Relaxed structures from a DFT study of S on O's site in HfO2 (P21/c)

They can include metastable forms and reference structures, such as a clean host or a free molecule. Learned potentials proposed many of the starting structures, and made any amorphous part.

A periodic cell (Hf48O95S, charge +2), relaxed in r2SCAN:
144
Lattice="-4.2421 10.3633 -5.2226 4.2421 10.3633 5.2226 11.0983 -5.1817 -5.2226" pbc="T T T"
Hf 7.586 7.789 -8.937
O 6.132 6.485 -7.901
O 6.58 3.851 -7.699
O 6.654 9.127 -7.715
O 8.593 6.838 -7.14
O 8.473 1.732 -7.026
O 3.345 6.922 -6.999
Hf 5.042 2.772 -6.744
Hf -0.024 8.007 -6.73
Hf 5.061 7.971 -6.716
Hf 7.274 0.216 -6.328
Hf 7.224 5.289 -6.272
Hf 2.187 5.389 -6.312
Hf 2.232 10.59 -6.338
Hf 7.304 10.596 -6.292
O 9.007 -0.847 -6.051
O 9.017 9.433 -6.064
O 3.916 4.307 -6.023
O 8.999 4.26 -6.006
O 3.941 9.531 -6.047
O -1.199 9.605 -5.91
O 10.856 6.546 -5.354
O 11.012 -3.804 -5.313
O 5.713 1.34 -5.328
O 10.84 1.361 -5.335
O 0.62 6.506 -5.328
O 5.713 6.496 -5.312
O 0.628 11.665 -5.316
O 5.739 11.703 -5.33
O 10.855 11.72 -5.333
O 6.225 3.851 -5.095
O 1.208 8.971 -5.139
O 6.234 9.017 -5.113
O 8.076 6.095 -4.492
O 8.014 0.893 -4.422
O 2.923 5.995 -4.39
O 2.924 11.2 -4.397
O 8.059 11.225 -4.43
Hf 9.699 -0.149 -4.146
Hf 4.642 4.95 -4.106
Hf 9.773 4.97 -4.144
Hf -0.184 10.076 -4.101
Hf 4.665 10.139 -4.125
Hf 9.768 10.135 -4.136
Hf 9.772 15.325 -4.1
Hf 6.859 2.395 -3.678
Hf 11.978 2.386 -3.708
Hf 1.802 7.503 -3.69
Hf 6.876 7.548 -3.7
Hf 11.987 7.555 -3.694
Hf 6.859 12.733 -3.708
Hf 12.007 12.715 -3.7
Hf 1.817 12.754 -3.705
O -1.504 8.493 -3.516
O -1.631 13.746 -3.49
O 8.606 -1.717 -3.421
O 3.483 3.419 -3.401
O 8.58 3.495 -3.401
O 3.513 8.602 -3.441
O 8.59 8.648 -3.413
O 3.515 13.82 -3.426
O 8.573 13.822 -3.439
S -2.376 10.832 -3.143
O 5.301 1.265 -2.71
O 10.407 1.265 -2.72
O 0.211 6.415 -2.711
O 5.307 6.43 -2.713
O 10.426 6.431 -2.724
O 0.275 11.626 -2.719
O 5.287 11.617 -2.722
O 10.406 11.585 -2.728
O 5.283 16.828 -2.712
O 5.793 -1.242 -2.504
O 0.684 3.914 -2.494
O 5.786 3.923 -2.488
O 10.924 3.926 -2.503
O 0.747 9.091 -2.495
O 5.805 9.104 -2.496
O 10.91 9.089 -2.51
O 0.69 14.312 -2.512
O 5.811 14.299 -2.504
O 7.624 1.741 -1.799
O 12.723 1.727 -1.797
O 2.514 6.912 -1.785
O 7.629 6.879 -1.818
O 12.744 6.905 -1.799
O 2.512 12.128 -1.772
O 7.592 12.06 -1.82
O 2.484 17.329 -1.759
O 2.462 1.727 -1.697
Hf -0.905 2.827 -1.543
Hf 4.21 2.791 -1.503
Hf 9.347 2.83 -1.52
Hf -0.894 7.968 -1.534
Hf 4.244 7.979 -1.524
Hf 9.333 7.984 -1.523
Hf -0.769 13.232 -1.525
Hf 4.243 13.17 -1.515
Hf 1.275 0.151 -1.182
Hf 1.328 5.412 -1.096
Hf 6.444 5.389 -1.084
Hf 11.567 5.398 -1.084
Hf 1.359 10.592 -1.072
Hf 6.43 10.564 -1.077
Hf 1.354 15.786 -1.081
O 3.052 4.336 -0.827
O 8.163 4.317 -0.792
O 13.329 4.345 -0.802
O 3.072 9.511 -0.831
O 8.149 9.476 -0.786
O 3.073 14.71 -0.832
O 4.867 6.499 -0.107
O 10 6.518 -0.107
O 4.868 11.69 -0.105
O 5.355 3.828 0.112
O 0.187 3.929 0.083
O 10.487 3.855 0.104
O 5.361 9.009 0.117
O 10.473 9.035 0.111
O 0.246 9.051 0.099
O 0.263 14.228 0.098
O 5.367 14.195 0.119
O 0.308 19.441 0.145
O 2.043 6.026 0.824
O 7.187 6.056 0.823
O 12.321 6.066 0.815
O 2.057 11.214 0.821
O 7.166 11.223 0.836
O 2.04 16.356 0.832
Hf 3.781 4.975 1.065
Hf 8.918 4.979 1.091
Hf 3.778 10.14 1.068
Hf 8.897 10.153 1.095
Hf 3.796 15.326 1.085
Hf 6.01 7.546 1.52
Hf 11.117 7.568 1.524
Hf 5.995 12.736 1.536
O 2.617 8.619 1.79
O 2.626 13.798 1.788
O 7.698 8.677 1.859
O 4.437 6.442 2.496
O 4.421 11.6 2.492
O 4.913 9.102 2.711
Hf 3.331 7.97 3.696

A periodic cell (Hf48O95S), relaxed in r2SCAN:
144
Lattice="-4.2421 10.3633 -5.2226 4.2421 10.3633 5.2226 11.0983 -5.1817 -5.2226" pbc="T T T"
Hf 7.588 7.777 -8.833
O 6.081 6.495 -7.915
O 6.654 3.923 -7.736
O 6.591 9.192 -7.682
O 8.463 1.767 -6.995
O 3.328 6.942 -6.988
Hf 5.1 2.822 -6.759
O 8.313 7.171 -6.785
Hf -0.014 7.973 -6.752
Hf 5.059 7.983 -6.704
Hf 7.335 5.435 -6.356
Hf 7.282 0.224 -6.326
Hf 2.194 5.386 -6.309
Hf 2.218 10.586 -6.331
Hf 7.304 10.617 -6.276
O 9.019 -0.828 -6.055
O 9.073 4.371 -6.11
O 9.075 9.606 -6.063
O 3.924 4.321 -6.037
O -1.133 9.527 -6.035
O 3.936 9.542 -6.04
O 10.837 -3.798 -5.351
O 5.716 1.345 -5.338
O 10.841 1.352 -5.329
O 0.619 6.486 -5.325
O 5.719 6.513 -5.316
O 10.839 6.517 -5.333
O 0.628 11.66 -5.316
O 5.73 11.719 -5.319
O 10.861 11.677 -5.334
O 6.243 3.855 -5.129
O 1.225 8.949 -5.15
O 6.227 9.034 -5.093
O 7.999 0.867 -4.407
O 2.941 5.998 -4.397
O 8.015 5.983 -4.383
O 2.915 11.201 -4.387
O 8.037 11.224 -4.378
Hf 9.708 -0.155 -4.134
Hf 4.68 4.952 -4.134
Hf 9.766 4.969 -4.146
Hf -0.219 10.039 -4.108
Hf 4.661 10.148 -4.118
Hf 9.778 10.159 -4.138
Hf 9.806 15.352 -4.143
S -2.431 10.866 -3.87
Hf 6.856 2.4 -3.705
Hf 11.98 2.39 -3.702
Hf 1.803 7.493 -3.687
Hf 6.882 7.545 -3.711
Hf 11.978 7.553 -3.702
Hf 1.771 12.741 -3.681
Hf 12.029 12.729 -3.715
Hf 6.878 12.756 -3.688
O 8.61 3.432 -3.454
O -1.431 8.398 -3.515
O 8.614 8.612 -3.456
O 8.596 -1.724 -3.429
O 3.491 3.429 -3.408
O 3.517 8.599 -3.436
O -1.667 13.808 -3.418
O 3.499 13.805 -3.431
O 8.601 13.833 -3.44
O 5.298 1.261 -2.719
O 10.399 1.29 -2.724
O 0.227 6.387 -2.697
O 5.307 6.428 -2.715
O 10.405 6.436 -2.728
O 0.232 11.591 -2.7
O 5.302 11.62 -2.713
O 10.427 11.625 -2.732
O 5.298 16.796 -2.726
O 5.797 -1.245 -2.516
O 0.685 3.899 -2.481
O 5.797 3.922 -2.498
O 10.907 3.942 -2.507
O 0.767 9.076 -2.491
O 5.807 9.11 -2.491
O 10.907 9.112 -2.51
O 0.663 14.282 -2.508
O 5.799 14.292 -2.498
O 7.607 1.75 -1.794
O 12.686 1.775 -1.774
O 2.524 6.894 -1.78
O 7.603 6.923 -1.788
O 12.7 6.935 -1.79
O 2.51 12.106 -1.774
O 7.607 12.107 -1.789
O 2.488 17.279 -1.776
O 2.482 1.717 -1.731
Hf -0.911 2.815 -1.523
Hf 4.217 2.79 -1.51
Hf 9.34 2.819 -1.53
Hf -0.885 7.971 -1.537
Hf 4.242 7.985 -1.518
Hf 9.335 7.986 -1.532
Hf -0.934 13.176 -1.499
Hf 4.234 13.165 -1.515
Hf 1.319 0.164 -1.114
Hf 1.326 5.394 -1.076
Hf 6.438 5.398 -1.088
Hf 11.557 5.4 -1.083
Hf 1.339 10.585 -1.069
Hf 6.446 10.582 -1.084
Hf 1.32 15.74 -1.089
O 3.044 4.308 -0.801
O 8.168 4.334 -0.827
O 13.292 4.352 -0.831
O 3.071 9.509 -0.824
O 8.174 9.513 -0.824
O 3.063 14.687 -0.826
O 4.864 6.503 -0.102
O 9.977 6.524 -0.111
O 4.87 11.692 -0.103
O 5.355 3.825 0.111
O 0.198 3.915 0.122
O 10.475 3.856 0.108
O 0.252 9.033 0.103
O 5.37 9.015 0.115
O 10.476 9.031 0.101
O 0.235 14.189 0.101
O 5.367 14.191 0.123
O 0.207 19.316 0.059
O 2.05 6.035 0.835
O 7.169 6.025 0.823
O 12.29 6.041 0.826
O 2.055 11.21 0.827
O 7.166 11.206 0.84
O 2.026 16.325 0.841
Hf 3.781 4.957 1.093
Hf 8.903 4.967 1.085
Hf 3.792 10.14 1.085
Hf 8.903 10.145 1.088
Hf 3.789 15.312 1.092
Hf 6.004 7.544 1.526
Hf 11.119 7.56 1.519
Hf 5.998 12.729 1.544
O 2.624 8.622 1.786
O 7.736 8.613 1.791
O 2.625 13.782 1.779
O 4.424 6.43 2.502
O 4.427 11.6 2.502
O 4.934 9.094 2.714
Hf 3.341 7.972 3.698

A periodic cell (Hf48O95S, charge -1, net moment 1 μB), relaxed in r2SCAN:
144
Lattice="-4.2421 10.3633 -5.2226 4.2421 10.3633 5.2226 11.0983 -5.1817 -5.2226" pbc="T T T"
Hf 7.586 7.762 -8.837
O 6.081 6.491 -7.914
O 6.643 3.923 -7.725
O 6.596 9.191 -7.683
O 8.452 1.759 -6.981
O 3.331 6.944 -6.992
Hf 5.101 2.817 -6.753
O 8.315 7.165 -6.787
Hf 0.005 7.965 -6.758
Hf 5.06 7.99 -6.703
Hf 7.331 5.433 -6.355
Hf 7.28 0.219 -6.324
Hf 2.197 5.388 -6.306
Hf 2.199 10.585 -6.321
Hf 7.308 10.614 -6.275
O 9.021 -0.833 -6.056
O 9.065 4.371 -6.099
O 3.96 9.563 -6.054
O 9.078 9.601 -6.062
O 3.924 4.321 -6.038
O -1.124 9.5 -6.029
O 10.839 -3.802 -5.345
O 5.713 1.338 -5.333
O 10.837 1.347 -5.324
O 0.613 6.471 -5.336
O 5.717 6.514 -5.315
O 10.831 6.512 -5.327
O 0.624 11.687 -5.312
O 5.739 11.724 -5.32
O 10.861 11.672 -5.336
O 1.313 8.945 -5.207
O 6.237 3.854 -5.121
O 6.24 9.032 -5.094
O 7.997 0.856 -4.403
O 2.933 5.998 -4.4
O 8.011 5.982 -4.378
O 2.919 11.203 -4.388
O 8.04 11.22 -4.375
Hf 9.714 -0.157 -4.134
Hf 4.668 4.954 -4.132
Hf 9.764 4.968 -4.141
Hf -0.204 9.991 -4.129
Hf 4.659 10.143 -4.125
Hf 9.782 10.154 -4.14
Hf 9.813 15.346 -4.139
S -2.397 10.875 -3.874
Hf 6.858 2.394 -3.7
Hf 11.98 2.39 -3.701
Hf 1.774 7.512 -3.694
Hf 6.878 7.544 -3.71
Hf 11.98 7.548 -3.703
Hf 1.763 12.731 -3.681
Hf 12.029 12.723 -3.699
Hf 6.878 12.753 -3.687
O 8.612 3.429 -3.455
O -1.464 8.388 -3.49
O 8.615 8.607 -3.456
O 8.604 -1.733 -3.437
O 3.489 3.427 -3.408
O 3.513 8.609 -3.432
O -1.671 13.816 -3.413
O 3.501 13.803 -3.433
O 8.603 13.826 -3.44
O 5.295 1.258 -2.721
O 10.404 1.289 -2.723
O 0.212 6.383 -2.694
O 5.305 6.425 -2.714
O 10.407 6.434 -2.724
O 0.243 11.59 -2.692
O 5.304 11.615 -2.714
O 10.413 11.616 -2.725
O 5.304 16.792 -2.731
O 5.801 -1.247 -2.543
O 0.687 3.896 -2.479
O 5.799 3.92 -2.494
O 10.909 3.94 -2.502
O 0.787 9.064 -2.469
O 5.812 9.106 -2.491
O 10.91 9.107 -2.513
O 0.664 14.281 -2.507
O 5.801 14.289 -2.496
O 7.614 1.753 -1.8
O 12.691 1.773 -1.772
O 2.523 6.889 -1.782
O 7.603 6.922 -1.786
O 12.702 6.931 -1.787
O 2.523 12.098 -1.777
O 7.604 12.106 -1.784
O 2.494 17.271 -1.78
O 2.492 1.708 -1.735
Hf -0.908 2.812 -1.522
Hf 4.225 2.791 -1.503
Hf 9.336 2.814 -1.53
Hf -0.892 7.974 -1.536
Hf 4.232 7.986 -1.525
Hf 9.336 7.983 -1.534
Hf -0.929 13.167 -1.505
Hf 4.235 13.161 -1.516
Hf 1.332 0.162 -1.102
Hf 1.326 5.4 -1.08
Hf 6.435 5.398 -1.086
Hf 11.558 5.396 -1.079
Hf 1.331 10.584 -1.078
Hf 6.442 10.578 -1.085
Hf 1.325 15.74 -1.088
O 3.044 4.306 -0.798
O 8.17 4.337 -0.828
O 13.295 4.349 -0.828
O 3.07 9.507 -0.817
O 8.174 9.511 -0.828
O 3.063 14.68 -0.825
O 4.862 6.507 -0.102
O 9.978 6.522 -0.112
O 4.869 11.688 -0.1
O 5.357 3.838 0.117
O 0.2 3.908 0.122
O 10.477 3.856 0.113
O 0.244 9.035 0.114
O 5.37 9.016 0.117
O 10.476 9.025 0.092
O 0.239 14.183 0.1
O 5.368 14.186 0.124
O 0.214 19.314 0.068
O 2.05 6.039 0.833
O 7.171 6.026 0.822
O 12.292 6.033 0.828
O 2.055 11.208 0.828
O 7.166 11.203 0.839
O 2.025 16.314 0.842
Hf 3.78 4.956 1.095
Hf 8.903 4.961 1.085
Hf 3.792 10.139 1.087
Hf 8.905 10.142 1.087
Hf 3.789 15.311 1.094
Hf 6.004 7.543 1.527
Hf 11.123 7.559 1.514
Hf 6 12.725 1.546
O 2.625 8.622 1.792
O 7.735 8.611 1.788
O 2.628 13.775 1.78
O 4.425 6.43 2.502
O 4.429 11.597 2.506
O 4.94 9.09 2.718
Hf 3.348 7.972 3.704
